Relaxed structures from a DFT study of these cases:
- HfCl4 adsorbed on a full inhibitor layer of pyrrole (bound by pyrrole + OH* → C4H4N* + H2O; 3.3 per nm²) on amorphous HfO2 with 6.7 OH per nm²
- the reaction [C4H4N]* + HfCl4 → Cl* + [C4H4N]HfCl3 at a full inhibitor layer of pyrrole (bound by pyrrole + OH* → C4H4N* + H2O; 3.3 per nm²) on amorphous HfO2 with 6.7 OH per nm²
- the reaction O-H* + HfCl4 → O-HfCl3* + HCl at a full inhibitor layer of pyrrole (bound by pyrrole + OH* → C4H4N* + H2O; 3.3 per nm²) on amorphous HfO2 with 6.7 OH per nm²
- HfCl4 adsorbed on a full inhibitor layer of pyrrole (bound by pyrrole + OH* → C4H4N* + H2O; 3.3 per nm²), less one molecule per cell, on amorphous HfO2 with 6.7 OH per nm²
- the reaction [C4H4N]* + HfCl4 → Cl* + [C4H4N]HfCl3 at a full inhibitor layer of pyrrole (bound by pyrrole + OH* → C4H4N* + H2O; 3.3 per nm²), less one molecule per cell, on amorphous HfO2 with 6.7 OH per nm²
- the reaction O-H* + HfCl4 → O-HfCl3* + HCl at a full inhibitor layer of pyrrole (bound by pyrrole + OH* → C4H4N* + H2O; 3.3 per nm²), less one molecule per cell, on amorphous HfO2 with 6.7 OH per nm²

They can include metastable forms and reference structures, such as a clean host or a free molecule. Learned potentials proposed many of the starting structures, and made any amorphous part.

A slab (C12H23Hf28N3O60), relaxed in r2SCAN+rVV10 with the first 49 atoms held:
126
Lattice="11.0452 0 0 -0.3012 10.8186 0 0 0 30" pbc="T T F"
H 3.936 6.808 6
O 4.147 7.473 6.655
H 0.503 1.544 7.021
H 2.618 3.776 7.005
O 1.034 0.885 7.479
O 1.971 3.436 7.627
H 6.892 8.544 7.691
O 1.544 9.102 7.87
O 9.528 8.735 8.066
Hf 3.057 7.979 8.209
H 4.377 10.627 8.22
O 2.018 6.307 8.3
O 4.565 9.685 8.312
O 6.901 8.257 8.61
Hf -0.088 9.996 8.559
O 10.165 4.413 8.75
Hf 2.333 1.742 8.914
O 4.261 1.958 8.916
Hf 1.026 4.792 8.981
H 6.879 6.044 8.958
O 9.872 0.572 9.287
O 6.962 5.309 9.578
O 7.571 2.533 9.751
Hf 8.725 8.243 9.782
O 1.72 0.124 9.932
Hf 5.617 9.168 10.042
O 1.548 3.061 10.13
Hf 8.717 4.309 10.109
O 3.958 7.954 10.117
Hf 5.618 2.347 10.356
O 9.403 6.454 10.389
O 10.53 9.066 10.431
O 5.564 0.263 10.567
Hf 8.797 1.012 10.78
O 7.66 9.826 10.836
O 0.983 5.385 10.872
O 5.046 4.194 10.951
O 6.887 7.56 10.973
O 9.74 2.813 11.216
Hf 6.206 5.764 11.69
O 1.466 8.172 11.661
Hf 0.733 10.249 11.7
Hf -0.152 6.857 11.828
Hf 0.517 3.438 11.92
O 7.726 4.499 11.956
O 4.279 2.079 12.061
O 6.846 1.814 12.203
Hf 3.387 7.977 12.179
O 5.192 9.052 12.168
O 9.958 0.173 12.246
O 0.996 1.488 12.338
O 4.173 6.15 12.362
O 10.271 5.029 12.592
O 2.815 10.191 12.604
Hf 5.123 0.325 12.727
Hf 7.368 8.732 12.741
Hf 4.032 3.969 12.808
O 9.381 8.102 12.783
O 2.049 4.112 13.181
O 6.823 6.869 13.383
Hf 7.378 3.176 13.589
O 5.782 4.416 13.628
O 6.653 10.449 13.606
O 0.414 9.861 13.696
O 0.382 6.821 13.9
Hf 10.744 1.06 13.959
O -0.046 3.132 14.213
O 8.814 1.773 14.319
O 3.014 8.064 14.276
O 3.811 2.802 14.568
Hf 10.263 5.103 14.574
Hf 10.106 8.569 14.72
O 4.367 0.108 14.754
O 8.284 4.703 14.806
Hf 2.166 10.047 14.769
O 6.372 1.907 14.907
O 7.889 8.682 14.915
O 1.515 1.161 15.014
Hf 1.91 3.269 15.125
Hf 7.887 0.244 15.243
Hf 7.46 6.628 15.243
H 4.841 7.683 15.182
O 9.579 10.501 15.28
O 3.325 5.23 15.417
Hf 1.868 6.784 15.396
O 9.473 6.797 15.601
O 0.811 4.98 15.832
O 5.446 7.244 15.805
O 0.856 8.527 15.821
Hf 4.692 1.739 15.996
O 2.829 2.616 16.9
Hf 4.608 5.621 16.852
O 5.291 3.564 17.035
O 6.778 5.736 17.027
N 2.459 10.355 16.973
H 4.541 10.189 17.145
N 6.659 0.778 17.241
H 7.637 2.672 17.176
O 2.975 7.005 17.172
H 7.167 4.888 17.261
C 7.739 1.625 17.412
H 6.188 9.462 17.549
H 2.39 2.088 17.584
C 6.822 10.336 17.587
H 0.454 10.598 17.59
C 3.664 10.633 17.577
H 2.908 7.7 17.833
C 8.852 0.926 17.851
C 8.162 10.391 17.949
C 1.496 10.689 17.862
H 9.832 1.337 18.04
H 5.234 3.429 17.997
H 8.783 9.55 18.217
C 3.759 0.302 18.87
C 2.365 0.357 19.041
H 2.227 5.342 19.022
N 4.364 5.424 18.98
C 3.145 5.043 19.505
H 4.518 0.573 19.588
H 6.377 5.066 19.623
C 5.33 4.865 19.798
H 1.833 0.707 19.913
C 3.332 4.271 20.63
C 4.732 4.158 20.819
H 2.557 3.852 21.253
H 5.242 3.65 21.624

A slab (C12Cl4H23Hf29N3O60), relaxed in r2SCAN+rVV10 with the first 49 atoms held:
131
Lattice="11.0452 0 0 -0.3012 10.8186 0 0 0 30" pbc="T T F"
H 3.936 6.808 6
O 4.147 7.473 6.655
H 0.503 1.544 7.021
H 2.618 3.776 7.005
O 1.034 0.885 7.479
O 1.971 3.436 7.627
H 6.892 8.544 7.691
O 1.544 9.102 7.87
O 9.528 8.735 8.066
Hf 3.057 7.979 8.209
H 4.377 10.627 8.22
O 2.018 6.307 8.3
O 4.565 9.685 8.312
O 6.901 8.257 8.61
Hf -0.088 9.996 8.559
O 10.165 4.413 8.75
Hf 2.333 1.742 8.914
O 4.261 1.958 8.916
Hf 1.026 4.792 8.981
H 6.879 6.044 8.958
O 9.872 0.572 9.287
O 6.962 5.309 9.578
O 7.571 2.533 9.751
Hf 8.725 8.243 9.782
O 1.72 0.124 9.932
Hf 5.617 9.168 10.042
O 1.548 3.061 10.13
Hf 8.717 4.309 10.109
O 3.958 7.954 10.117
Hf 5.618 2.347 10.356
O 9.403 6.454 10.389
O 10.53 9.066 10.431
O 5.564 0.263 10.567
Hf 8.797 1.012 10.78
O 7.66 9.826 10.836
O 0.983 5.385 10.872
O 5.046 4.194 10.951
O 6.887 7.56 10.973
O 9.74 2.813 11.216
Hf 6.206 5.764 11.69
O 1.466 8.172 11.661
Hf 0.733 10.249 11.7
Hf -0.152 6.857 11.828
Hf 0.517 3.438 11.92
O 7.726 4.499 11.956
O 4.279 2.079 12.061
O 6.846 1.814 12.203
Hf 3.387 7.977 12.179
O 5.192 9.052 12.168
O 9.992 0.178 12.245
O 1.015 1.504 12.335
O 4.175 6.14 12.361
O 10.302 5.035 12.633
O 2.835 10.198 12.593
Hf 5.1 0.287 12.682
Hf 7.375 8.735 12.736
Hf 4.047 3.96 12.798
O 9.403 8.112 12.781
O 2.076 4.127 13.186
O 6.778 6.894 13.377
Hf 7.441 3.181 13.549
O 6.633 10.467 13.537
O 5.787 4.351 13.611
O 0.455 9.906 13.707
Hf 10.818 1.078 13.979
O 0.385 6.825 13.953
O 8.885 1.776 14.205
O 0.02 3.17 14.24
O 3.041 8.102 14.263
O 8.255 4.815 14.58
Hf 10.228 5.115 14.644
O 4.44 0.177 14.735
O 3.838 2.832 14.715
Hf 10.128 8.575 14.736
Hf 2.218 10.109 14.792
O 7.902 8.749 14.867
O 1.644 1.209 14.996
Hf 7.977 0.193 15.129
O 6.606 1.971 15.121
Hf 1.925 3.341 15.135
Hf 7.405 6.592 15.223
H 4.862 7.712 15.305
O 9.649 10.53 15.335
Hf 1.915 6.882 15.432
O 3.226 5.248 15.555
O 9.417 6.825 15.594
O 5.459 7.176 15.848
O 0.892 8.622 15.809
Hf 4.891 1.757 15.972
O 0.775 5.086 16.015
O 6.607 5.3 16.682
Cl 9.412 3.686 17.001
H 7.112 4.529 16.966
N 2.566 10.397 17.004
N 7.154 0.139 17.093
O 1.503 2.905 17.145
Hf 4.557 5.664 17.07
O 3.046 7.222 17.132
O 4.712 3.465 17.281
H 7.191 2.248 17.524
H 6.848 8.858 17.541
H 0.519 10.263 17.517
H 4.641 10.551 17.482
C 3.962 0.188 17.636
H 1.614 2.047 17.594
H 3.055 8.011 17.685
C 1.501 10.602 17.811
C 6.992 1.261 17.907
C 6.811 9.862 17.933
H 4.327 3.234 18.139
Hf 0.466 4.475 18.094
Cl -0.188 6.699 18.586
C 3.536 0.721 18.867
H 7.288 5.946 18.888
N 5.232 6.603 18.901
C 2.163 0.49 18.963
Cl 2.731 4.85 19.022
C 6.878 0.86 19.223
C 6.644 10.269 19.238
C 6.504 6.436 19.442
H 4.175 1.171 19.611
H 3.457 7.495 19.722
H 1.504 0.776 19.768
C 4.506 7.283 19.86
Cl 10.868 3.235 19.985
H 6.785 1.517 20.074
H 6.555 9.61 20.086
C 6.561 6.98 20.701
C 5.277 7.522 20.971
H 7.426 6.991 21.347
H 4.956 8.022 21.872

A slab (C12Cl4H23Hf29N3O60), relaxed in r2SCAN+rVV10 with the first 49 atoms held:
131
Lattice="11.0452 0 0 -0.3012 10.8186 0 0 0 30" pbc="T T F"
H 3.936 6.808 6
O 4.147 7.473 6.655
H 0.503 1.544 7.021
H 2.618 3.776 7.005
O 1.034 0.885 7.479
O 1.971 3.436 7.627
H 6.892 8.544 7.691
O 1.544 9.102 7.87
O 9.528 8.735 8.066
Hf 3.057 7.979 8.209
H 4.377 10.627 8.22
O 2.018 6.307 8.3
O 4.565 9.685 8.312
O 6.901 8.257 8.61
Hf -0.088 9.996 8.559
O 10.165 4.413 8.75
Hf 2.333 1.742 8.914
O 4.261 1.958 8.916
Hf 1.026 4.792 8.981
H 6.879 6.044 8.958
O 9.872 0.572 9.287
O 6.962 5.309 9.578
O 7.571 2.533 9.751
Hf 8.725 8.243 9.782
O 1.72 0.124 9.932
Hf 5.617 9.168 10.042
O 1.548 3.061 10.13
Hf 8.717 4.309 10.109
O 3.958 7.954 10.117
Hf 5.618 2.347 10.356
O 9.403 6.454 10.389
O 10.53 9.066 10.431
O 5.564 0.263 10.567
Hf 8.797 1.012 10.78
O 7.66 9.826 10.836
O 0.983 5.385 10.872
O 5.046 4.194 10.951
O 6.887 7.56 10.973
O 9.74 2.813 11.216
Hf 6.206 5.764 11.69
O 1.466 8.172 11.661
Hf 0.733 10.249 11.7
Hf -0.152 6.857 11.828
Hf 0.517 3.438 11.92
O 7.726 4.499 11.956
O 4.279 2.079 12.061
O 6.846 1.814 12.203
Hf 3.387 7.977 12.179
O 5.192 9.052 12.168
O 9.993 0.178 12.244
O 1.015 1.505 12.336
O 4.175 6.141 12.361
O 10.302 5.034 12.632
O 2.835 10.199 12.594
Hf 5.101 0.288 12.682
Hf 7.375 8.735 12.735
Hf 4.047 3.959 12.799
O 9.403 8.112 12.78
O 2.076 4.128 13.186
O 6.779 6.893 13.376
O 6.634 10.467 13.535
Hf 7.441 3.181 13.55
O 5.786 4.35 13.612
O 0.455 9.906 13.707
Hf 10.819 1.079 13.981
O 0.385 6.825 13.951
O 8.886 1.777 14.205
O 0.02 3.171 14.241
O 3.04 8.102 14.263
O 8.254 4.815 14.581
Hf 10.227 5.115 14.643
O 4.44 0.176 14.736
O 3.838 2.833 14.716
Hf 10.127 8.575 14.734
Hf 2.218 10.109 14.792
O 7.902 8.749 14.865
O 1.645 1.21 14.997
Hf 7.976 0.193 15.127
O 6.607 1.971 15.121
Hf 1.925 3.343 15.137
Hf 7.405 6.592 15.223
H 4.86 7.711 15.302
O 9.648 10.53 15.335
Hf 1.913 6.883 15.433
O 3.223 5.246 15.558
O 9.416 6.826 15.593
O 5.457 7.174 15.846
O 0.891 8.622 15.807
Hf 4.892 1.756 15.971
O 0.774 5.088 16.013
O 6.606 5.299 16.68
Cl 9.411 3.692 17.005
H 7.11 4.526 16.96
N 2.561 10.396 17.007
N 7.141 0.13 17.085
O 1.494 2.91 17.145
Hf 4.557 5.663 17.07
O 3.048 7.223 17.131
O 4.716 3.464 17.281
H 7.201 2.234 17.539
H 6.804 8.844 17.508
H 0.512 10.254 17.514
H 4.632 10.562 17.49
C 3.951 0.196 17.637
H 1.611 2.054 17.598
H 3.059 8.016 17.678
C 1.492 10.599 17.808
C 6.989 1.244 17.911
C 6.78 9.845 17.912
H 4.346 3.229 18.144
Hf 0.467 4.484 18.093
Cl -0.161 6.721 18.565
C 3.518 0.734 18.865
H 7.285 5.925 18.894
N 5.234 6.598 18.902
C 2.147 0.495 18.958
Cl 2.736 4.846 19.021
C 6.863 0.829 19.222
C 6.611 10.239 19.221
C 6.502 6.417 19.447
H 4.153 1.191 19.609
H 3.461 7.496 19.721
H 1.483 0.781 19.76
C 4.508 7.275 19.864
Cl 10.861 3.266 19.997
H 6.772 1.476 20.082
H 6.508 9.57 20.061
C 6.558 6.953 20.711
C 5.277 7.502 20.979
H 7.42 6.953 21.36
H 4.956 8.001 21.881

A slab (C12H23Hf28N3O60), relaxed in r2SCAN+rVV10 with the first 49 atoms held:
126
Lattice="11.0452 0 0 -0.3012 10.8186 0 0 0 30" pbc="T T F"
H 3.936 6.808 6
O 4.147 7.473 6.655
H 0.503 1.544 7.021
H 2.618 3.776 7.005
O 1.034 0.885 7.479
O 1.971 3.436 7.627
H 6.892 8.544 7.691
O 1.544 9.102 7.87
O 9.528 8.735 8.066
Hf 3.057 7.979 8.209
H 4.377 10.627 8.22
O 2.018 6.307 8.3
O 4.565 9.685 8.312
O 6.901 8.257 8.61
Hf -0.088 9.996 8.559
O 10.165 4.413 8.75
Hf 2.333 1.742 8.914
O 4.261 1.958 8.916
Hf 1.026 4.792 8.981
H 6.879 6.044 8.958
O 9.872 0.572 9.287
O 6.962 5.309 9.578
O 7.571 2.533 9.751
Hf 8.725 8.243 9.782
O 1.72 0.124 9.932
Hf 5.617 9.168 10.042
O 1.548 3.061 10.13
Hf 8.717 4.309 10.109
O 3.958 7.954 10.117
Hf 5.618 2.347 10.356
O 9.403 6.454 10.389
O 10.53 9.066 10.431
O 5.564 0.263 10.567
Hf 8.797 1.012 10.78
O 7.66 9.826 10.836
O 0.983 5.385 10.872
O 5.046 4.194 10.951
O 6.887 7.56 10.973
O 9.74 2.813 11.216
Hf 6.206 5.764 11.69
O 1.466 8.172 11.661
Hf 0.733 10.249 11.7
Hf -0.152 6.857 11.828
Hf 0.517 3.438 11.92
O 7.726 4.499 11.956
O 4.279 2.079 12.061
O 6.846 1.814 12.203
Hf 3.387 7.977 12.179
O 5.192 9.052 12.168
O 9.984 0.181 12.245
O 1.015 1.504 12.347
O 4.19 6.154 12.366
O 10.269 5.037 12.606
O 2.825 10.189 12.589
Hf 5.097 0.297 12.691
Hf 7.375 8.723 12.732
Hf 4.021 3.975 12.787
O 9.401 8.122 12.786
O 2.037 4.145 13.174
O 6.846 6.856 13.386
O 6.629 10.437 13.55
Hf 7.406 3.172 13.578
O 5.78 4.357 13.618
O 0.451 9.897 13.712
O 0.381 6.848 13.91
Hf 10.788 1.077 13.979
O -0.035 3.157 14.235
O 8.853 1.788 14.26
O 3.028 8.089 14.269
O 3.771 2.807 14.517
Hf 10.253 5.132 14.59
O 4.401 0.194 14.7
Hf 10.138 8.6 14.733
O 8.259 4.728 14.835
Hf 2.218 10.092 14.79
O 7.903 8.714 14.895
O 1.556 1.203 15.051
O 6.527 1.885 15.132
Hf 1.904 3.34 15.128
H 4.808 7.579 15.061
Hf 7.924 0.216 15.154
Hf 7.464 6.668 15.269
O 9.616 10.527 15.316
O 3.306 5.27 15.387
Hf 1.876 6.822 15.407
O 9.48 6.83 15.611
O 5.417 7.193 15.716
O 0.798 5.025 15.843
O 0.896 8.586 15.831
Hf 4.673 1.836 15.947
H 6.366 3.749 16.371
O 5.453 3.703 16.678
O 2.954 2.828 16.895
Hf 4.596 5.626 16.853
N 2.673 10.413 16.973
O 6.778 5.947 17.143
N 7.398 0.05 17.222
O 2.973 7.024 17.181
H 4.804 10.429 17.282
C 4.157 0.055 17.573
H 7.163 8.757 17.581
H 0.647 10.499 17.572
H 7.313 2.143 17.7
H 7.299 5.362 17.699
H 2.638 2.518 17.756
H 2.913 7.728 17.833
C 1.674 10.704 17.837
C 7.121 9.743 18.018
C 7.308 1.133 18.081
C 3.853 0.586 18.837
N 4.261 5.229 18.926
H 2.122 5.367 18.941
C 2.466 0.501 18.989
C 7.046 10.101 19.346
C 7.281 0.696 19.387
C 2.997 4.956 19.421
H 4.569 0.982 19.539
H 6.214 4.636 19.593
H 1.881 0.838 19.832
C 5.148 4.572 19.755
H 7.03 9.424 20.186
H 7.212 1.321 20.264
C 3.089 4.147 20.53
C 4.471 3.907 20.749
H 2.265 3.798 21.133
H 4.913 3.336 21.551

A slab (C12Cl4H23Hf29N3O60), relaxed in r2SCAN+rVV10 with the first 49 atoms held:
131
Lattice="11.0452 0 0 -0.3012 10.8186 0 0 0 30" pbc="T T F"
H 3.936 6.808 6
O 4.147 7.473 6.655
H 0.503 1.544 7.021
H 2.618 3.776 7.005
O 1.034 0.885 7.479
O 1.971 3.436 7.627
H 6.892 8.544 7.691
O 1.544 9.102 7.87
O 9.528 8.735 8.066
Hf 3.057 7.979 8.209
H 4.377 10.627 8.22
O 2.018 6.307 8.3
O 4.565 9.685 8.312
O 6.901 8.257 8.61
Hf -0.088 9.996 8.559
O 10.165 4.413 8.75
Hf 2.333 1.742 8.914
O 4.261 1.958 8.916
Hf 1.026 4.792 8.981
H 6.879 6.044 8.958
O 9.872 0.572 9.287
O 6.962 5.309 9.578
O 7.571 2.533 9.751
Hf 8.725 8.243 9.782
O 1.72 0.124 9.932
Hf 5.617 9.168 10.042
O 1.548 3.061 10.13
Hf 8.717 4.309 10.109
O 3.958 7.954 10.117
Hf 5.618 2.347 10.356
O 9.403 6.454 10.389
O 10.53 9.066 10.431
O 5.564 0.263 10.567
Hf 8.797 1.012 10.78
O 7.66 9.826 10.836
O 0.983 5.385 10.872
O 5.046 4.194 10.951
O 6.887 7.56 10.973
O 9.74 2.813 11.216
Hf 6.206 5.764 11.69
O 1.466 8.172 11.661
Hf 0.733 10.249 11.7
Hf -0.152 6.857 11.828
Hf 0.517 3.438 11.92
O 7.726 4.499 11.956
O 4.279 2.079 12.061
O 6.846 1.814 12.203
Hf 3.387 7.977 12.179
O 5.192 9.052 12.168
O 9.985 0.18 12.238
O 1.018 1.503 12.341
O 4.178 6.151 12.362
O 10.276 5.04 12.594
O 2.825 10.176 12.596
Hf 5.115 0.303 12.688
Hf 7.367 8.72 12.744
Hf 4.016 3.974 12.771
O 9.393 8.11 12.789
O 2.041 4.162 13.194
O 6.812 6.865 13.392
Hf 7.392 3.182 13.595
O 5.77 4.373 13.603
O 6.622 10.439 13.568
O 0.438 9.888 13.7
O 0.397 6.846 13.923
Hf 10.777 1.071 13.967
O -0.035 3.151 14.224
O 8.847 1.787 14.253
O 3.019 8.064 14.292
O 3.79 2.888 14.551
Hf 10.258 5.133 14.575
O 4.386 0.253 14.674
Hf 10.124 8.594 14.737
O 8.275 4.734 14.77
Hf 2.22 10.102 14.752
O 7.893 8.702 14.901
O 1.551 1.187 15.024
Hf 1.895 3.317 15.138
H 4.795 7.462 15.076
Hf 7.926 0.23 15.166
O 6.531 1.936 15.161
Hf 7.456 6.639 15.268
O 9.607 10.526 15.307
Hf 1.855 6.844 15.459
O 3.302 5.348 15.634
O 9.474 6.819 15.606
O 0.797 5.022 15.833
O 5.398 7.131 15.764
O 0.877 8.601 15.822
Hf 4.681 1.86 15.962
H 6.284 3.81 16.811
O 2.885 2.674 16.859
O 5.33 3.707 16.924
N 2.748 10.265 16.924
Hf 4.595 5.681 17.074
O 6.854 5.776 17.079
N 7.435 0.107 17.234
H 4.879 10.407 17.241
H 3.065 8.234 17.339
O 2.923 7.265 17.389
H 0.718 10.266 17.539
C 3.907 10.815 17.506
H 7.099 8.819 17.618
H 7.471 2.205 17.682
H 2.521 2.283 17.668
C 1.729 10.553 17.779
H 7.363 5.709 17.891
C 7.112 9.81 18.046
C 7.392 1.205 18.08
H 1.172 5.038 18.068
C 3.872 0.56 18.739
C 1.854 4.593 18.773
N 3.207 4.954 18.787
C 2.486 0.427 18.888
Cl 5.269 6.959 19.239
Cl 0.465 7.643 19.238
C 7.349 0.783 19.391
H 4.576 0.978 19.44
C 7.05 10.186 19.367
H 1.886 0.727 19.73
C 1.636 3.57 19.663
C 3.809 4.102 19.716
Hf 2.687 7.008 19.753
H 0.68 3.119 19.885
H 4.85 4.225 19.97
C 2.883 3.25 20.25
H 6.996 9.521 20.215
H 7.322 1.416 20.264
Cl 3.346 9.028 20.747
H 3.069 2.523 21.024
Cl 2.35 6.031 21.837

A slab (C8ClH19Hf28N2O60), relaxed in r2SCAN+rVV10 with the first 49 atoms held:
118
Lattice="11.0452 0 0 -0.3012 10.8186 0 0 0 30" pbc="T T F"
H 3.936 6.808 6
O 4.147 7.473 6.655
H 0.503 1.544 7.021
H 2.618 3.776 7.005
O 1.034 0.885 7.479
O 1.971 3.436 7.627
H 6.892 8.544 7.691
O 1.544 9.102 7.87
O 9.528 8.735 8.066
Hf 3.057 7.979 8.209
H 4.377 10.627 8.22
O 2.018 6.307 8.3
O 4.565 9.685 8.312
O 6.901 8.257 8.61
Hf -0.088 9.996 8.559
O 10.165 4.413 8.75
Hf 2.333 1.742 8.914
O 4.261 1.958 8.916
Hf 1.026 4.792 8.981
H 6.879 6.044 8.958
O 9.872 0.572 9.287
O 6.962 5.309 9.578
O 7.571 2.533 9.751
Hf 8.725 8.243 9.782
O 1.72 0.124 9.932
Hf 5.617 9.168 10.042
O 1.548 3.061 10.13
Hf 8.717 4.309 10.109
O 3.958 7.954 10.117
Hf 5.618 2.347 10.356
O 9.403 6.454 10.389
O 10.53 9.066 10.431
O 5.564 0.263 10.567
Hf 8.797 1.012 10.78
O 7.66 9.826 10.836
O 0.983 5.385 10.872
O 5.046 4.194 10.951
O 6.887 7.56 10.973
O 9.74 2.813 11.216
Hf 6.206 5.764 11.69
O 1.466 8.172 11.661
Hf 0.733 10.249 11.7
Hf -0.152 6.857 11.828
Hf 0.517 3.438 11.92
O 7.726 4.499 11.956
O 4.279 2.079 12.061
O 6.846 1.814 12.203
Hf 3.387 7.977 12.179
O 5.192 9.052 12.168
O 9.984 0.182 12.244
O 1.016 1.504 12.347
O 4.189 6.153 12.366
O 10.271 5.036 12.601
O 2.824 10.187 12.592
Hf 5.099 0.297 12.69
Hf 7.373 8.722 12.734
Hf 4.02 3.975 12.783
O 9.399 8.122 12.784
O 2.039 4.151 13.179
O 6.844 6.856 13.383
Hf 7.401 3.174 13.585
O 5.776 4.359 13.615
O 6.627 10.437 13.555
O 0.449 9.897 13.71
O 0.38 6.849 13.911
Hf 10.785 1.078 13.978
O -0.033 3.157 14.232
O 8.85 1.789 14.263
O 3.026 8.08 14.27
O 3.775 2.822 14.524
Hf 10.254 5.132 14.584
O 4.398 0.205 14.696
Hf 10.134 8.598 14.731
O 8.263 4.729 14.818
Hf 2.216 10.091 14.784
O 7.901 8.708 14.892
O 1.553 1.201 15.049
H 4.785 7.509 15.017
Hf 1.903 3.343 15.134
Hf 7.922 0.216 15.158
O 6.526 1.897 15.153
Hf 7.468 6.655 15.265
O 9.612 10.525 15.313
O 3.301 5.263 15.446
Hf 1.872 6.821 15.419
O 9.48 6.828 15.609
O 5.397 7.153 15.686
O 0.793 5.024 15.841
O 0.892 8.588 15.83
Hf 4.669 1.844 15.948
H 6.34 3.766 16.537
O 5.4 3.708 16.746
O 2.918 2.786 16.912
Hf 4.595 5.665 16.903
N 2.683 10.414 16.964
O 6.782 5.956 17.128
N 7.403 0.021 17.224
O 2.962 7.054 17.186
H 4.818 10.407 17.231
C 4.178 0.019 17.56
H 7.114 8.723 17.561
H 0.665 10.507 17.592
H 7.416 2.109 17.724
H 2.548 2.305 17.668
H 7.26 5.511 17.832
C 1.698 10.694 17.848
H 2.862 7.706 17.885
C 7.129 9.705 18.008
C 7.39 1.096 18.097
C 3.904 0.518 18.841
C 2.515 0.452 19.011
Cl 4.454 5.481 19.299
C 7.129 10.05 19.341
C 7.413 0.646 19.398
H 4.642 0.865 19.546
H 1.946 0.761 19.874
H 7.138 9.367 20.176
H 7.417 1.259 20.285

A molecule (C4Cl3H4HfN), relaxed in r2SCAN+rVV10:
13
C4Cl3H4HfN
C 1.193 -1.404 0.975
C -0.103 -1.923 0.688
C -0.803 -0.937 0.054
N 0.006 0.192 -0.071
C 1.234 -0.121 0.505
H 1.999 -1.92 1.471
H -0.472 -2.908 0.923
H -1.815 -0.936 -0.323
H 2.029 0.606 0.527
Hf -0.638 1.899 -0.955
Cl 1.103 3.409 -0.882
Cl -1.25 1.39 -3.124
Cl -2.484 2.652 0.212
